Relaxed structures from a DFT study of a free-standing 0.64 nm thick (110) film of IrAl (Pm-3m); 3 atomic layers, with 7.9 N atoms/nm² adsorbed in an ordered layer on the top face

They can include metastable forms, forms that only their symmetry keeps from distorting, and reference structures, such as a clean host or a free molecule. Many lattices were held, and may come from another functional.

A film (3 Al, 3 Ir and 1 N atoms), relaxed in PBEsol:
7
Lattice="2.994 0 0 0 4.2341 0 0 0 19.2" pbc="T T F"
Al 1.505 2.122 7.256
Ir 0.007 0.004 7.518
Al 1.503 0.003 9.495
Ir 0.006 2.12 9.602
Al 1.501 2.124 11.591
Ir 0.003 0.007 11.935
N 2.994 0.02 13.671

A film (3 Al, 3 Ir and 1 N atoms), relaxed in PBEsol:
7
Lattice="2.994 0 0 0 4.2341 0 0 0 19.2" pbc="T T F"
Al 1.503 1.835 7.453
Ir 0.005 3.929 7.626
Al 1.502 4.04 9.6
Ir 0.005 1.928 9.761
Ir 0.004 4.186 11.79
Al 1.501 1.889 11.898
N 1.501 3.412 12.914

A film (3 Al, 3 Ir and 1 N atoms), relaxed in PBEsol:
7
Lattice="2.994 0 0 0 4.2341 0 0 0 19.2" pbc="T T F"
Al 1.606 2.022 7.455
Ir 0.109 4.14 7.552
Al 1.606 4.135 9.541
Ir 0.109 2.06 9.654
Ir 0.109 0.09 11.557
Al 1.606 2.309 12.105
N 0.109 1.525 12.878

A film (3 Al, 3 Ir and 1 N atoms), relaxed in r2SCAN:
7
Lattice="2.994 0 0 0 4.2341 0 0 0 19.2" pbc="T T F"
Al 1.606 2.015 7.467
Ir 0.109 4.131 7.542
Al 1.606 4.122 9.546
Ir 0.109 2.05 9.641
Ir 0.109 0.091 11.559
Al 1.606 2.311 12.117
N 0.109 1.56 12.871

A film (3 Al, 3 Ir and 1 N atoms), relaxed in r2SCAN:
7
Lattice="2.994 0 0 0 4.2341 0 0 0 19.2" pbc="T T F"
Al 1.501 2.109 7.373
Ir 0.004 0.018 7.53
Al 1.501 4.135 9.508
Ir 0.004 2.014 9.674
Ir 0.004 3.986 11.716
Al 1.501 2.05 11.802
N 1.501 0.557 12.841
